Relaxed structures from a DFT study of N at the coincidence interface of Mo(110) with N-terminated TiN(111)

They can include metastable forms and reference structures, such as a clean host or a free molecule. Learned potentials proposed many of the starting structures, and made any amorphous part.

A slab (Mo83N53Ti39), relaxed in r2SCAN with the first 40 atoms held:
175
Lattice="7.2762 2.5725 0 -1.819 12.8626 0 0 0 32.88" pbc="T T F"
Ti 1.447 0.794 12.41
Ti 2.827 3.326 12.444
Ti 5.783 3.336 12.438
Ti 1.125 11.125 12.406
Ti 4.052 11.103 12.439
Ti 2.544 13.684 12.387
Ti 5.472 13.695 12.376
Ti -0.108 3.313 12.483
Ti 4.223 5.902 12.506
Ti -0.28 8.522 12.495
Ti 5.615 8.504 12.55
Ti 1.272 5.947 12.568
Ti 2.655 8.497 12.605
N 1.364 2.379 13.618
N 4.292 2.438 13.577
N 1.12 12.862 13.637
N 5.439 15.36 13.578
N 2.763 4.922 13.72
N 5.657 4.893 13.733
N -0.326 10.363 13.742
N 4.077 12.933 13.737
N -0.099 4.889 13.768
N 4.308 7.502 13.803
N 2.532 10.395 13.789
N 5.403 10.395 13.829
N 1.118 7.726 13.937
Mo 1.327 3.854 15.044
Mo 4.039 3.883 15.068
Mo 5.771 6.43 15.09
Mo 2.882 6.502 15.072
Mo 1.113 11.383 15.127
Mo 5.624 13.909 15.115
Mo 2.06 1.147 15.241
Mo 6.667 3.719 15.226
Mo -0.511 8.806 15.199
Mo 3.935 11.397 15.161
Mo 2.918 13.994 15.183
Mo 0.17 6.25 15.302
Mo 4.79 8.903 15.285
Mo 2.164 9.014 15.379
N 1.363 2.516 6.519
N 4.303 2.508 6.507
N 5.698 5.094 6.539
N -0.303 10.194 6.533
N 1.09 12.778 6.503
N 4.032 12.771 6.515
N 5.425 15.36 6.5
N -0.176 5.085 6.577
N 2.76 5.092 6.558
N 1.231 7.635 6.588
N 4.165 7.645 6.587
N 2.636 10.193 6.556
N 5.572 10.198 6.574
Ti -0.105 1.63 7.283
Ti 2.834 1.625 7.273
Ti 1.299 4.21 7.331
Ti 4.235 4.208 7.304
Ti -0.384 11.911 7.28
Ti 2.557 11.912 7.297
Ti 5.498 11.915 7.321
Ti 3.952 14.485 7.274
Ti -0.235 6.781 7.385
Ti 2.702 6.784 7.379
Ti 5.639 6.787 7.36
Ti 1.163 9.346 7.35
Ti 4.104 9.35 7.372
N 1.431 0.797 8.808
N 2.82 3.378 8.849
N 5.766 3.375 8.823
N 1.159 11.055 8.845
N 2.553 13.647 8.806
N 5.497 13.635 8.82
N -0.118 3.372 8.877
N 1.287 5.933 8.917
N 4.218 5.938 8.902
N -0.246 8.485 8.899
N 2.691 8.492 8.92
N 5.625 8.498 8.921
N 4.093 11.053 8.874
Ti 1.372 2.464 9.946
Ti 5.439 15.339 9.95
Ti 4.321 2.475 9.951
Ti 5.705 5.049 9.968
Ti 2.761 5.056 10.002
Ti -0.303 10.202 9.984
Ti 2.642 10.196 10.018
Ti 5.591 10.205 10.05
Ti 1.106 12.769 9.954
Ti 4.034 12.773 9.964
Ti -0.167 5.067 10.06
Ti 1.248 7.635 10.095
Ti 4.177 7.643 10.088
N -0.066 1.634 11.197
N 2.874 1.64 11.173
N 4.272 4.204 11.227
N -0.345 11.934 11.176
N 2.589 11.936 11.207
N 5.526 11.935 11.243
N 3.993 14.505 11.169
N 1.329 4.204 11.272
N -0.211 6.778 11.333
N 2.729 6.773 11.337
N 5.67 6.769 11.3
N 1.194 9.359 11.295
N 4.12 9.353 11.33
Mo 2.978 2.507 17.343
Mo 5.728 2.489 17.342
Mo 0.257 2.51 17.375
Mo 2.101 5.073 17.387
Mo 4.806 5.092 17.379
Mo -0.624 12.753 17.377
Mo 2.091 12.76 17.404
Mo 4.812 12.761 17.419
Mo -0.648 5.047 17.469
Mo 1.176 7.624 17.494
Mo 3.907 7.62 17.48
Mo 0.249 10.206 17.452
Mo 2.995 10.23 17.52
Mo 5.719 10.216 17.49
Mo 2.084 1.21 19.617
Mo 1.194 3.768 19.64
Mo 3.925 3.769 19.629
Mo 6.64 3.775 19.615
Mo 2.977 14.065 19.638
Mo 0.273 6.335 19.677
Mo 3.004 6.337 19.666
Mo 5.735 6.335 19.65
Mo -0.663 8.919 19.677
Mo 2.066 8.924 19.697
Mo 4.812 8.912 19.697
Mo -1.582 11.5 19.657
Mo 1.14 11.504 19.668
Mo 3.877 11.499 19.671
Mo 0.271 2.482 21.861
Mo 3.004 2.501 21.858
Mo 5.718 2.485 21.9
Mo -0.637 5.053 21.887
Mo 2.095 5.056 21.869
Mo 4.828 5.052 21.876
Mo 1.164 7.632 21.898
Mo 3.903 7.624 21.88
Mo 0.25 10.225 21.913
Mo 2.97 10.2 21.878
Mo 5.715 10.211 21.883
Mo -0.661 12.782 21.873
Mo 2.071 12.793 21.879
Mo 4.802 12.793 21.88
Mo 2.12 1.221 24.069
Mo 1.189 3.779 24.119
Mo 3.921 3.777 24.128
Mo 6.658 3.782 24.123
Mo 0.267 6.337 24.126
Mo 2.995 6.342 24.127
Mo 5.721 6.351 24.122
Mo -0.685 8.914 24.134
Mo 2.056 8.914 24.136
Mo 4.795 8.91 24.128
Mo -1.561 11.497 24.143
Mo 1.155 11.49 24.15
Mo 3.851 11.483 24.077
Mo 2.995 14.073 24.141
Mo 0.307 2.526 26.223
Mo 5.853 2.527 26.19
Mo 0.122 10.172 26.195
Mo 5.675 10.173 26.225
Mo 4.443 12.514 26.249
Mo -0.285 13.042 26.244
Mo 3.057 2.594 26.266
Mo -0.641 5.059 26.257
Mo 2.114 5.066 26.267
Mo 4.839 5.093 26.251
Mo 1.149 7.604 26.252
Mo 3.878 7.627 26.268
Mo 2.92 10.105 26.269
N -1.562 11.495 26.494

A slab (Mo83N53Ti39), relaxed in r2SCAN with the first 40 atoms held:
175
Lattice="7.2762 2.5725 0 -1.819 12.8626 0 0 0 32.88" pbc="T T F"
Ti 1.447 0.794 12.41
Ti 2.827 3.326 12.444
Ti 5.783 3.336 12.438
Ti 1.125 11.125 12.406
Ti 4.052 11.103 12.439
Ti 2.544 13.684 12.387
Ti 5.472 13.695 12.376
Ti -0.108 3.313 12.483
Ti 4.223 5.902 12.506
Ti -0.28 8.522 12.495
Ti 5.615 8.504 12.55
Ti 1.272 5.947 12.568
Ti 2.655 8.497 12.605
N 1.364 2.379 13.618
N 4.292 2.438 13.577
N 1.12 12.862 13.637
N 5.439 15.36 13.578
N 2.763 4.922 13.72
N 5.657 4.893 13.733
N -0.326 10.363 13.742
N 4.077 12.933 13.737
N -0.099 4.889 13.768
N 4.308 7.502 13.803
N 2.532 10.395 13.789
N 5.403 10.395 13.829
N 1.118 7.726 13.937
Mo 1.327 3.854 15.044
Mo 4.039 3.883 15.068
Mo 5.771 6.43 15.09
Mo 2.882 6.502 15.072
Mo 1.113 11.383 15.127
Mo 5.624 13.909 15.115
Mo 2.06 1.147 15.241
Mo 6.667 3.719 15.226
Mo -0.511 8.806 15.199
Mo 3.935 11.397 15.161
Mo 2.918 13.994 15.183
Mo 0.17 6.25 15.302
Mo 4.79 8.903 15.285
Mo 2.164 9.014 15.379
N 4.157 7.658 4.43
N 4.137 7.652 5.523
N 1.374 2.52 6.495
N 4.312 2.533 6.509
N -0.279 10.184 6.522
N 1.098 12.782 6.489
N 4.038 12.774 6.503
N 5.435 15.359 6.486
N -0.218 5.061 6.6
N 5.707 5.146 6.577
N 2.778 5.167 6.589
N 1.273 7.605 6.627
N 2.682 10.163 6.596
N 5.527 10.163 6.597
Ti -0.079 1.61 7.286
Ti 2.85 1.63 7.277
Ti 1.328 4.195 7.314
Ti 4.247 4.227 7.33
Ti -0.373 11.911 7.282
Ti 2.555 11.933 7.3
Ti 5.514 11.941 7.312
Ti 3.956 14.493 7.279
Ti -0.268 6.771 7.393
Ti 1.177 9.335 7.373
Ti 2.578 6.724 7.618
Ti 5.796 6.698 7.604
Ti 4.097 9.511 7.612
N 1.424 0.801 8.78
N -0.113 3.378 8.829
N 2.818 3.384 8.829
N 5.765 3.373 8.811
N 1.156 11.053 8.837
N 4.091 11.052 8.84
N 2.552 13.64 8.779
N 5.498 13.627 8.794
N 1.289 5.94 8.886
N 4.22 5.966 8.877
N -0.24 8.486 8.895
N 2.715 8.479 8.892
N 5.611 8.49 8.88
Ti 1.365 2.477 9.949
Ti 4.32 2.474 9.95
Ti 5.69 5.032 10.024
Ti -0.31 10.205 9.98
Ti 1.098 12.772 9.957
Ti 4.027 12.766 9.966
Ti 5.438 15.342 9.951
Ti 2.793 5.045 10.055
Ti -0.146 5.106 10.096
Ti 4.182 7.645 10.132
Ti 1.252 7.663 10.129
Ti 2.619 10.191 10.069
Ti 5.616 10.195 10.095
N -0.061 1.628 11.197
N 2.869 1.639 11.166
N 4.273 4.19 11.24
N -0.349 11.934 11.171
N 2.585 11.942 11.209
N 5.526 11.939 11.244
N 3.991 14.499 11.162
N 1.328 4.199 11.279
N 2.731 6.774 11.345
N 5.683 6.774 11.306
N 1.182 9.366 11.312
N 4.119 9.358 11.338
N -0.205 6.788 11.354
Mo 2.982 2.506 17.338
Mo 5.728 2.488 17.34
Mo 0.258 2.511 17.374
Mo 2.099 5.074 17.388
Mo 4.807 5.091 17.383
Mo -0.624 12.755 17.375
Mo 2.093 12.763 17.407
Mo 4.815 12.762 17.418
Mo -0.646 5.048 17.469
Mo 1.176 7.623 17.495
Mo 3.907 7.618 17.483
Mo 0.254 10.207 17.454
Mo 3 10.229 17.52
Mo 5.718 10.214 17.493
Mo 2.083 1.206 19.627
Mo 1.2 3.771 19.638
Mo 3.922 3.774 19.626
Mo 6.642 3.776 19.619
Mo 2.977 14.069 19.647
Mo 0.274 6.336 19.682
Mo 3.008 6.34 19.664
Mo 5.739 6.336 19.655
Mo -0.66 8.916 19.678
Mo 2.078 8.92 19.695
Mo 4.817 8.911 19.698
Mo -1.58 11.501 19.652
Mo 1.145 11.499 19.663
Mo 3.882 11.502 19.679
Mo 0.26 2.483 21.862
Mo 2.982 2.488 21.877
Mo 5.708 2.482 21.883
Mo 2.092 5.046 21.887
Mo -0.637 5.055 21.89
Mo 4.813 5.055 21.866
Mo 1.181 7.628 21.895
Mo 3.909 7.628 21.898
Mo 0.266 10.217 21.883
Mo 2.994 10.208 21.888
Mo 5.723 10.216 21.902
Mo -0.653 12.787 21.865
Mo 2.085 12.803 21.882
Mo 4.815 12.79 21.887
Mo 2.104 1.187 24.102
Mo 1.192 3.777 24.111
Mo 3.938 3.762 24.127
Mo 6.64 3.789 24.051
Mo 0.268 6.345 24.139
Mo 3.003 6.345 24.14
Mo 5.745 6.345 24.149
Mo -0.661 8.916 24.117
Mo 4.808 8.915 24.144
Mo -1.578 11.523 24.121
Mo 1.158 11.485 24.062
Mo 3.865 11.51 24.133
Mo 2.991 14.068 24.147
Mo 2.065 8.919 24.156
Mo 0.356 2.433 26.23
Mo 3.066 2.571 26.188
Mo 2.112 5.062 26.235
Mo 4.876 5.051 26.212
Mo 2.928 10.216 26.215
Mo 5.694 10.199 26.236
Mo 0.167 10.253 26.236
Mo 4.741 12.683 26.2
Mo -0.633 5.048 26.26
Mo 1.169 7.641 26.258
Mo 3.907 7.63 26.258
Mo 0.597 12.754 26.4
Mo 5.362 15.376 26.406

A slab (Mo83N53Ti39), relaxed in r2SCAN with the first 40 atoms held:
175
Lattice="7.2762 2.5725 0 -1.819 12.8626 0 0 0 32.88" pbc="T T F"
Ti 1.447 0.794 12.41
Ti 2.827 3.326 12.444
Ti 5.783 3.336 12.438
Ti 1.125 11.125 12.406
Ti 4.052 11.103 12.439
Ti 2.544 13.684 12.387
Ti 5.472 13.695 12.376
Ti -0.108 3.313 12.483
Ti 4.223 5.902 12.506
Ti -0.28 8.522 12.495
Ti 5.615 8.504 12.55
Ti 1.272 5.947 12.568
Ti 2.655 8.497 12.605
N 1.364 2.379 13.618
N 4.292 2.438 13.577
N 1.12 12.862 13.637
N 5.439 15.36 13.578
N 2.763 4.922 13.72
N 5.657 4.893 13.733
N -0.326 10.363 13.742
N 4.077 12.933 13.737
N -0.099 4.889 13.768
N 4.308 7.502 13.803
N 2.532 10.395 13.789
N 5.403 10.395 13.829
N 1.118 7.726 13.937
Mo 1.327 3.854 15.044
Mo 4.039 3.883 15.068
Mo 5.771 6.43 15.09
Mo 2.882 6.502 15.072
Mo 1.113 11.383 15.127
Mo 5.624 13.909 15.115
Mo 2.06 1.147 15.241
Mo 6.667 3.719 15.226
Mo -0.511 8.806 15.199
Mo 3.935 11.397 15.161
Mo 2.918 13.994 15.183
Mo 0.17 6.25 15.302
Mo 4.79 8.903 15.285
Mo 2.164 9.014 15.379
N 1.363 2.516 6.519
N 4.303 2.508 6.507
N 5.698 5.094 6.538
N -0.303 10.194 6.533
N 1.09 12.778 6.503
N 4.032 12.771 6.515
N 5.425 15.36 6.5
N -0.176 5.085 6.577
N 2.76 5.092 6.558
N 1.23 7.635 6.587
N 4.164 7.645 6.587
N 2.635 10.193 6.555
N 5.572 10.198 6.574
Ti -0.105 1.63 7.283
Ti 2.834 1.625 7.273
Ti 1.299 4.21 7.331
Ti 4.235 4.208 7.304
Ti -0.384 11.911 7.28
Ti 2.557 11.912 7.297
Ti 5.498 11.915 7.321
Ti 3.952 14.485 7.274
Ti -0.235 6.782 7.385
Ti 2.702 6.784 7.379
Ti 5.639 6.787 7.359
Ti 1.163 9.346 7.35
Ti 4.104 9.35 7.372
N 1.432 0.797 8.807
N 2.819 3.378 8.849
N 5.766 3.375 8.822
N 1.159 11.055 8.845
N 2.554 13.647 8.806
N 5.497 13.635 8.82
N -0.118 3.372 8.877
N 1.287 5.933 8.916
N 4.218 5.938 8.901
N -0.246 8.485 8.899
N 2.691 8.491 8.92
N 5.625 8.498 8.921
N 4.093 11.053 8.873
Ti 1.372 2.464 9.946
Ti 5.439 15.339 9.95
Ti 4.321 2.474 9.951
Ti 5.705 5.048 9.968
Ti 2.76 5.055 10.002
Ti -0.303 10.201 9.985
Ti 2.642 10.195 10.017
Ti 1.105 12.768 9.954
Ti 4.034 12.773 9.964
Ti -0.167 5.066 10.06
Ti 1.249 7.634 10.095
Ti 4.177 7.643 10.088
Ti 5.591 10.205 10.05
N -0.066 1.634 11.197
N 2.874 1.64 11.173
N 4.272 4.203 11.226
N -0.345 11.934 11.176
N 2.589 11.936 11.207
N 5.526 11.935 11.242
N 3.993 14.505 11.169
N 1.328 4.204 11.272
N -0.211 6.778 11.333
N 2.729 6.773 11.337
N 5.67 6.769 11.3
N 1.194 9.359 11.295
N 4.12 9.353 11.329
Mo 2.982 2.505 17.346
Mo 5.729 2.488 17.339
Mo 0.263 2.508 17.374
Mo 2.101 5.071 17.382
Mo 4.809 5.086 17.386
Mo -0.625 12.755 17.381
Mo 2.09 12.763 17.406
Mo 4.811 12.762 17.424
Mo -0.646 5.043 17.472
Mo 1.176 7.625 17.496
Mo 3.908 7.616 17.479
Mo 0.252 10.21 17.452
Mo 2.995 10.231 17.518
Mo 5.72 10.213 17.485
Mo 2.085 1.203 19.637
Mo 1.204 3.759 19.647
Mo 3.922 3.768 19.621
Mo 6.64 3.768 19.628
Mo 5.74 6.331 19.646
Mo -1.58 11.501 19.648
Mo 0.276 6.334 19.672
Mo 3.009 6.332 19.66
Mo -0.664 8.925 19.678
Mo 2.076 8.92 19.685
Mo 4.812 8.915 19.687
Mo 1.141 11.506 19.669
Mo 3.88 11.501 19.671
Mo 2.972 14.067 19.657
Mo 0.268 2.474 21.862
Mo 2.985 2.467 21.922
Mo 5.718 2.486 21.879
Mo 2.1 5.042 21.87
Mo 4.806 5.03 21.882
Mo -0.656 5.052 21.862
Mo 1.171 7.629 21.879
Mo 3.903 7.625 21.872
Mo 0.267 10.22 21.884
Mo 2.988 10.218 21.888
Mo 5.722 10.208 21.882
Mo -0.643 12.792 21.905
Mo 2.076 12.795 21.902
Mo 4.814 12.8 21.892
Mo 1.115 3.816 24.021
Mo 6.654 3.787 24.085
Mo 2.973 6.332 24.124
Mo 5.688 6.333 24.114
Mo 0.253 6.353 24.111
Mo -0.634 8.917 24.118
Mo 2.088 8.908 24.11
Mo 4.808 8.909 24.112
Mo -1.523 11.496 24.108
Mo 1.16 11.514 24.141
Mo 3.914 11.483 24.11
Mo 3.037 14.062 24.135
Mo 3.932 3.731 24.169
Mo 2.123 1.241 24.26
N 2.031 2.887 25.688
Mo 6.012 2.549 26.239
Mo 0.1 2.579 26.226
Mo -0.687 5.04 26.248
Mo 2.129 4.989 26.179
Mo 3.862 7.603 26.241
Mo 0.305 10.158 26.207
Mo 5.703 10.174 26.24
Mo 4.822 12.712 26.209
Mo 4.791 5.034 26.304
Mo 1.129 7.627 26.26
Mo 2.967 10.147 26.251
Mo 2.239 12.711 26.275
Mo 3.656 2.3 26.651

A slab (Mo83N53Ti39), relaxed in r2SCAN with the first 40 atoms held:
175
Lattice="7.2762 2.5725 0 -1.819 12.8626 0 0 0 32.88" pbc="T T F"
Ti 1.447 0.794 12.41
Ti 2.827 3.326 12.444
Ti 5.783 3.336 12.438
Ti 1.125 11.125 12.406
Ti 4.052 11.103 12.439
Ti 2.544 13.684 12.387
Ti 5.472 13.695 12.376
Ti -0.108 3.313 12.483
Ti 4.223 5.902 12.506
Ti -0.28 8.522 12.495
Ti 5.615 8.504 12.55
Ti 1.272 5.947 12.568
Ti 2.655 8.497 12.605
N 1.364 2.379 13.618
N 4.292 2.438 13.577
N 1.12 12.862 13.637
N 5.439 15.36 13.578
N 2.763 4.922 13.72
N 5.657 4.893 13.733
N -0.326 10.363 13.742
N 4.077 12.933 13.737
N -0.099 4.889 13.768
N 4.308 7.502 13.803
N 2.532 10.395 13.789
N 5.403 10.395 13.829
N 1.118 7.726 13.937
Mo 1.327 3.854 15.044
Mo 4.039 3.883 15.068
Mo 5.771 6.43 15.09
Mo 2.882 6.502 15.072
Mo 1.113 11.383 15.127
Mo 5.624 13.909 15.115
Mo 2.06 1.147 15.241
Mo 6.667 3.719 15.226
Mo -0.511 8.806 15.199
Mo 3.935 11.397 15.161
Mo 2.918 13.994 15.183
Mo 0.17 6.25 15.302
Mo 4.79 8.903 15.285
Mo 2.164 9.014 15.379
N 2.637 10.169 4.423
N 2.576 10.222 5.513
N 1.372 2.513 6.503
N 4.312 2.504 6.493
N -0.161 5.079 6.548
N 5.712 5.082 6.518
N 1.135 12.747 6.544
N 3.995 12.73 6.539
N 5.453 15.341 6.489
N 2.773 5.107 6.554
N 1.251 7.702 6.607
N 4.178 7.69 6.622
N -0.254 10.155 6.584
N 5.529 10.167 6.605
Ti -0.089 1.619 7.284
Ti 2.833 1.643 7.28
Ti 1.32 4.207 7.33
Ti 4.243 4.206 7.306
Ti -0.368 11.893 7.311
Ti 5.47 11.895 7.339
Ti 3.97 14.506 7.268
Ti -0.2 6.755 7.362
Ti 2.719 6.794 7.393
Ti 5.671 6.752 7.353
Ti 2.551 12.078 7.539
Ti 4.275 9.242 7.641
Ti 1.045 9.274 7.596
N 1.432 0.792 8.798
N -0.123 3.373 8.847
N 2.82 3.368 8.818
N 5.769 3.362 8.793
N 1.186 11.042 8.823
N 4.079 11.049 8.839
N 2.555 13.638 8.768
N 5.504 13.633 8.82
N 1.286 5.938 8.892
N 4.218 5.934 8.887
N -0.239 8.49 8.871
N 2.692 8.514 8.895
N 5.63 8.502 8.875
Ti 4.317 2.466 9.948
Ti 5.436 15.348 9.947
Ti 1.365 2.468 9.955
Ti 2.76 5.049 10
Ti 5.701 5.047 9.975
Ti -0.299 10.236 10.031
Ti 1.087 12.768 9.997
Ti 4.063 12.769 10.009
Ti -0.172 5.069 10.056
Ti 1.272 7.624 10.13
Ti 4.163 7.624 10.133
Ti 2.65 10.197 10.067
Ti 5.611 10.237 10.092
N -0.07 1.632 11.191
N 2.871 1.647 11.176
N 4.268 4.196 11.219
N -0.355 11.946 11.193
N 2.592 11.941 11.217
N 3.994 14.512 11.17
N 1.321 4.204 11.264
N -0.207 6.775 11.34
N 2.73 6.758 11.347
N 5.674 6.763 11.299
N 1.197 9.36 11.305
N 4.13 9.355 11.337
N 5.534 11.942 11.263
Mo 2.98 2.506 17.337
Mo 5.728 2.489 17.341
Mo 0.257 2.511 17.375
Mo 2.098 5.074 17.389
Mo 4.806 5.091 17.384
Mo -0.624 12.756 17.374
Mo 2.094 12.762 17.407
Mo 4.814 12.763 17.418
Mo -0.646 5.048 17.469
Mo 1.175 7.623 17.495
Mo 3.907 7.619 17.484
Mo 0.254 10.207 17.453
Mo 3 10.229 17.52
Mo 5.719 10.215 17.492
Mo 2.082 1.206 19.626
Mo 1.199 3.771 19.638
Mo 3.921 3.774 19.626
Mo 6.64 3.777 19.619
Mo 2.975 14.07 19.646
Mo 0.273 6.337 19.682
Mo 3.006 6.341 19.664
Mo 5.738 6.336 19.656
Mo -0.661 8.916 19.678
Mo 2.077 8.92 19.695
Mo 4.815 8.911 19.697
Mo -1.581 11.502 19.652
Mo 1.144 11.499 19.663
Mo 3.881 11.502 19.679
Mo 0.258 2.484 21.862
Mo 2.98 2.488 21.877
Mo 5.707 2.482 21.883
Mo 2.09 5.046 21.887
Mo -0.64 5.055 21.89
Mo 4.811 5.055 21.866
Mo 1.178 7.629 21.895
Mo 3.907 7.628 21.898
Mo 0.264 10.218 21.884
Mo 2.992 10.208 21.888
Mo 5.721 10.216 21.903
Mo -0.655 12.787 21.865
Mo 2.083 12.804 21.882
Mo 4.813 12.791 21.887
Mo 2.102 1.187 24.103
Mo 1.189 3.777 24.11
Mo 3.935 3.762 24.127
Mo 6.637 3.79 24.051
Mo 0.266 6.345 24.139
Mo 3 6.346 24.14
Mo 5.742 6.345 24.149
Mo -0.665 8.916 24.116
Mo 4.805 8.915 24.144
Mo -1.58 11.524 24.122
Mo 1.156 11.485 24.062
Mo 3.863 11.511 24.134
Mo 2.99 14.069 24.147
Mo 2.062 8.92 24.156
Mo 0.352 2.433 26.23
Mo 3.061 2.57 26.188
Mo 2.109 5.062 26.235
Mo 4.873 5.051 26.211
Mo 2.924 10.216 26.215
Mo 5.691 10.199 26.236
Mo 0.163 10.253 26.236
Mo 4.736 12.682 26.201
Mo -0.636 5.049 26.26
Mo 1.166 7.641 26.258
Mo 3.904 7.63 26.258
Mo 0.587 12.754 26.401
Mo 5.351 15.376 26.406

A slab (Mo83N53Ti39), relaxed in r2SCAN with the first 40 atoms held:
175
Lattice="7.2762 2.5725 0 -1.819 12.8626 0 0 0 32.88" pbc="T T F"
Ti 1.447 0.794 12.41
Ti 2.827 3.326 12.444
Ti 5.783 3.336 12.438
Ti 1.125 11.125 12.406
Ti 4.052 11.103 12.439
Ti 2.544 13.684 12.387
Ti 5.472 13.695 12.376
Ti -0.108 3.313 12.483
Ti 4.223 5.902 12.506
Ti -0.28 8.522 12.495
Ti 5.615 8.504 12.55
Ti 1.272 5.947 12.568
Ti 2.655 8.497 12.605
N 1.364 2.379 13.618
N 4.292 2.438 13.577
N 1.12 12.862 13.637
N 5.439 15.36 13.578
N 2.763 4.922 13.72
N 5.657 4.893 13.733
N -0.326 10.363 13.742
N 4.077 12.933 13.737
N -0.099 4.889 13.768
N 4.308 7.502 13.803
N 2.532 10.395 13.789
N 5.403 10.395 13.829
N 1.118 7.726 13.937
Mo 1.327 3.854 15.044
Mo 4.039 3.883 15.068
Mo 5.771 6.43 15.09
Mo 2.882 6.502 15.072
Mo 1.113 11.383 15.127
Mo 5.624 13.909 15.115
Mo 2.06 1.147 15.241
Mo 6.667 3.719 15.226
Mo -0.511 8.806 15.199
Mo 3.935 11.397 15.161
Mo 2.918 13.994 15.183
Mo 0.17 6.25 15.302
Mo 4.79 8.903 15.285
Mo 2.164 9.014 15.379
N 5.684 5.124 4.389
N 5.633 5.036 5.478
N 1.318 2.494 6.539
N 4.322 2.582 6.536
N -0.293 10.193 6.519
N 2.64 10.201 6.537
N 1.103 12.787 6.481
N 4.042 12.796 6.515
N 5.437 15.408 6.539
N -0.223 5.049 6.601
N 2.802 5.061 6.592
N 1.255 7.628 6.57
N 4.21 7.618 6.623
N 5.578 10.204 6.56
Ti 2.864 1.617 7.262
Ti 1.266 4.199 7.342
Ti 1.176 9.347 7.349
Ti -0.355 11.892 7.285
Ti 2.572 11.921 7.299
Ti 5.504 11.924 7.326
Ti 3.965 14.502 7.298
Ti -0.216 6.812 7.372
Ti 2.716 6.776 7.396
Ti 4.099 9.376 7.368
Ti 0.058 1.539 7.533
Ti 4.119 4.159 7.536
Ti 5.632 6.969 7.626
N 1.434 0.8 8.764
N -0.124 3.361 8.838
N 2.826 3.38 8.815
N 5.767 3.398 8.8
N 4.09 11.049 8.847
N 1.152 11.063 8.819
N 5.496 13.636 8.812
N 2.552 13.656 8.786
N 1.293 5.936 8.911
N 4.238 5.921 8.872
N -0.246 8.477 8.87
N 2.689 8.492 8.907
N 5.623 8.495 8.882
Ti 1.096 12.787 9.945
Ti 1.393 2.528 9.998
Ti 4.348 2.476 9.99
Ti 2.764 5.1 10.047
Ti 5.716 5.061 10.017
Ti -0.307 10.199 9.988
Ti 2.632 10.196 10.02
Ti 5.583 10.192 10.048
Ti 4.034 12.768 9.964
Ti 5.433 15.335 9.986
Ti -0.139 5.061 10.102
Ti 1.239 7.641 10.091
Ti 4.151 7.632 10.127
N -0.056 1.638 11.204
N 2.881 1.636 11.18
N 4.276 4.206 11.235
N -0.341 11.93 11.177
N 2.583 11.938 11.199
N 5.524 11.926 11.235
N 3.996 14.494 11.18
N 1.334 4.215 11.295
N -0.213 6.785 11.336
N 5.672 6.776 11.305
N 1.19 9.36 11.289
N 4.114 9.357 11.334
N 2.716 6.784 11.354
Mo 2.98 2.505 17.337
Mo 5.728 2.488 17.34
Mo 0.257 2.511 17.376
Mo 2.098 5.074 17.39
Mo 4.806 5.09 17.383
Mo -0.623 12.755 17.373
Mo 2.094 12.762 17.407
Mo 4.815 12.762 17.417
Mo -0.647 5.047 17.469
Mo 1.176 7.623 17.496
Mo 3.907 7.618 17.485
Mo 0.254 10.207 17.454
Mo 2.999 10.228 17.521
Mo 5.718 10.215 17.493
Mo 2.083 1.206 19.627
Mo 1.2 3.77 19.638
Mo 3.922 3.774 19.626
Mo 6.641 3.776 19.618
Mo 2.977 14.069 19.646
Mo 0.274 6.336 19.682
Mo 3.007 6.34 19.664
Mo 5.739 6.335 19.656
Mo -0.66 8.915 19.678
Mo 2.078 8.92 19.695
Mo 4.816 8.91 19.698
Mo -1.58 11.501 19.652
Mo 1.145 11.498 19.663
Mo 3.882 11.501 19.679
Mo 0.26 2.483 21.862
Mo 2.982 2.487 21.877
Mo 5.709 2.481 21.883
Mo 2.092 5.045 21.887
Mo -0.638 5.054 21.89
Mo 4.813 5.054 21.866
Mo 1.18 7.628 21.895
Mo 3.909 7.627 21.898
Mo 0.266 10.217 21.884
Mo 2.994 10.207 21.889
Mo 5.723 10.215 21.902
Mo -0.653 12.787 21.865
Mo 2.085 12.803 21.882
Mo 4.815 12.79 21.886
Mo 2.104 1.186 24.102
Mo 1.192 3.776 24.11
Mo 3.937 3.762 24.127
Mo 6.64 3.789 24.051
Mo 0.268 6.344 24.139
Mo 3.003 6.345 24.14
Mo 5.744 6.345 24.15
Mo -0.662 8.915 24.116
Mo 4.808 8.914 24.144
Mo -1.578 11.523 24.121
Mo 1.159 11.484 24.061
Mo 3.865 11.51 24.134
Mo 2.992 14.068 24.146
Mo 2.065 8.919 24.156
Mo 0.355 2.432 26.23
Mo 3.066 2.57 26.187
Mo 4.876 5.05 26.211
Mo 2.113 5.062 26.235
Mo 2.928 10.215 26.215
Mo 5.694 10.199 26.236
Mo 0.166 10.252 26.236
Mo 4.74 12.682 26.201
Mo -0.633 5.048 26.26
Mo 1.169 7.641 26.258
Mo 3.908 7.63 26.258
Mo 0.593 12.753 26.4
Mo 5.358 15.375 26.406
